Relaxed surfaces of MgHg4Te5 (I-4)

Miller indices refer to the conventional cell with roughly a = 10.3 Å, c = 6.5 Å. A slab's termination, or an adsorbate's site, needn't be the most stable one. Unless it was free, the lattice is the bulk crystal's, which may come from another functional.

A (100) slab (12 Hg, 3 Mg and 15 Te atoms), relaxed in r2SCAN:
30
Lattice="6.5511 0 0 0 10.3555 0 0 0 30.8708" pbc="T T F"
Te 4.666 6.369 8.184
Hg 6.547 4.561 8.593
Te 1.916 2.867 9.203
Hg 6.1 8.128 9.891
Te 4.774 0.177 10.049
Mg 3.24 5.102 10.304
Hg 0.097 1.887 11.249
Te 1.739 7.267 11.343
Te 4.998 4.126 12.275
Hg 3.46 9.508 12.294
Te 1.648 1.021 13.43
Hg 0.019 6.224 13.39
Hg 3.329 3.145 14.334
Te 4.933 8.306 14.414
Mg 6.544 0 15.435
Te 1.682 5.178 15.435
Te 4.933 2.049 16.457
Hg 3.329 7.211 16.537
Te 1.648 9.335 17.441
Hg 0.019 4.132 17.481
Hg 3.46 0.848 18.577
Te 4.998 6.23 18.595
Te 1.739 3.089 19.527
Hg 0.097 8.468 19.621
Mg 3.24 5.254 20.567
Te 4.774 10.179 20.822
Hg 6.1 2.227 20.98
Te 1.916 7.488 21.668
Hg 6.547 5.795 22.278
Te 4.666 3.986 22.687

A (120) slab (20 Hg, 5 Mg and 25 Te atoms), relaxed in r2SCAN:
50
Lattice="6.5511 0 0 0 23.1557 0 0 0 23.635" pbc="T T F"
Te 4.935 0.005 6.95
Te 4.938 4.649 6.976
Te 4.934 9.277 6.998
Te 4.909 13.856 6.962
Te 4.995 18.513 7.016
Hg 3.638 2.323 7.775
Hg 3.615 6.954 7.799
Mg 3.642 11.566 7.81
Hg 3.658 16.21 7.781
Hg 3.664 20.826 7.773
Hg 6.359 0.009 9.367
Hg 6.369 4.633 9.39
Hg 6.337 9.265 9.424
Hg 6.367 13.865 9.356
Mg 6.441 18.522 9.403
Te 1.52 11.565 9.538
Te 1.476 16.207 9.512
Te 1.482 20.832 9.502
Te 1.512 2.316 9.563
Te 1.487 6.954 9.575
Te 4.821 0.04 11.806
Mg 3.158 2.316 11.818
Te 4.821 4.591 11.829
Hg 3.185 11.591 11.848
Te 4.861 13.893 11.818
Hg 3.185 16.196 11.787
Te 4.853 18.53 11.754
Hg 3.195 20.86 11.784
Hg 3.195 6.927 11.851
Te 4.853 9.257 11.881
Te 1.512 2.315 14.072
Te 1.482 6.955 14.133
Te 1.476 11.58 14.123
Te 1.52 16.222 14.097
Te 1.487 20.833 14.06
Hg 6.369 -0.002 14.245
Mg 6.441 9.265 14.232
Hg 6.337 18.522 14.211
Hg 6.359 4.622 14.268
Hg 6.367 13.922 14.279
Mg 3.642 16.221 15.825
Hg 3.615 20.833 15.836
Hg 3.638 2.308 15.86
Hg 3.664 6.961 15.862
Hg 3.658 11.576 15.854
Te 4.995 9.274 16.619
Te 4.934 18.509 16.637
Te 4.935 4.626 16.685
Te 4.909 13.931 16.673
Te 4.938 23.138 16.659

A (312) slab (20 Hg, 5 Mg and 25 Te atoms), relaxed in r2SCAN with the first 10 atoms held:
50
Lattice="8.0217 0 0 2.6716 18.9081 0 0 0 23.6455" pbc="T T F"
Te 5.348 0.944 11.821
Hg 5.354 3.787 11.818
Te 2.66 4.708 11.792
Hg 2.668 7.555 11.822
Hg 8.015 11.347 11.815
Te 5.34 12.325 11.823
Mg 5.347 15.126 11.821
Te 2.707 16.06 11.814
Hg 2.678 18.904 11.827
Te 8.007 8.501 11.854
Te 5.275 0.895 6.971
Te 2.548 4.642 7.035
Te 7.935 8.485 6.97
Te 5.293 12.224 6.965
Te 2.594 16.01 6.975
Hg 4.968 3.537 7.805
Hg 2.298 7.296 7.794
Mg 7.662 11.094 7.797
Hg 5 14.873 7.786
Hg 10.347 18.656 7.777
Hg 4.099 0.053 9.371
Mg 1.373 3.809 9.423
Hg 6.775 7.645 9.377
Hg 4.114 11.401 9.376
Hg 9.441 15.177 9.388
Te 1.393 1.003 9.543
Te 6.76 4.772 9.536
Te 4.059 8.546 9.548
Te 9.408 12.31 9.517
Te 6.727 16.099 9.585
Te 1.397 0.974 14.12
Te 6.741 4.787 14.101
Te 4.083 8.542 14.1
Te 9.413 12.341 14.091
Te 6.714 16.084 14.066
Hg 1.43 3.839 14.244
Mg 6.724 7.595 14.22
Hg 4.112 0.035 14.269
Hg 4.092 11.411 14.27
Hg 9.444 15.203 14.268
Hg 2.296 7.309 15.837
Hg 7.663 11.084 15.838
Mg 10.342 18.66 15.833
Hg 5 3.525 15.865
Hg 4.977 14.875 15.876
Te 7.903 8.426 16.605
Te 5.299 0.875 16.665
Te 2.596 4.664 16.66
Te 5.272 12.234 16.684
Te 2.58 16.054 16.674

A (110) slab (16 Hg, 4 Mg and 20 Te atoms), relaxed in r2SCAN with the first 18 atoms held:
40
Lattice="8.0217 0 0 2.6716 11.9601 0 0 0 28.9649" pbc="T T F"
Te 4.024 3.622 11.549
Te 9.371 9.602 11.549
Hg 1.33 4.184 12.279
Hg 6.677 10.164 12.279
Te 8.028 1.769 12.992
Te 5.353 7.749 12.992
Hg 5.353 2.394 13.744
Hg 2.678 8.374 13.744
Te 4.011 0 14.482
Te 1.336 5.98 14.482
Hg 1.331 0.595 15.221
Hg 6.678 6.575 15.221
Te 5.361 4.165 15.973
Te 2.686 10.145 15.973
Hg 2.679 4.787 16.686
Hg 8.025 10.767 16.686
Te 1.302 2.404 17.416
Te 6.649 8.384 17.416
Te 3.01 3.567 6.968
Hg 0.804 2.512 7.957
Te 6.781 0.858 8.487
Te 3.978 6.915 8.5
Hg 4.553 2.483 8.936
Hg 4.78 9.341 9.198
Te 7.913 5.152 9.992
Hg 9.627 7.281 9.958
Te 5.47 11.717 10.157
Mg 0.051 0.039 10.821
Mg 5.372 5.962 10.819
Mg 6.687 3.023 18.158
Mg 3.999 8.993 18.179
Te 5.053 0.769 18.77
Te 2.783 6.572 18.92
Hg 8.016 6.57 19.067
Hg 9.828 11.573 19.862
Hg 2.154 1.373 20.022
Te 6.878 4.542 20.507
Te 4.141 10.568 20.523
Hg 4.153 4.54 20.7
Te 2.37 3.094 22.08
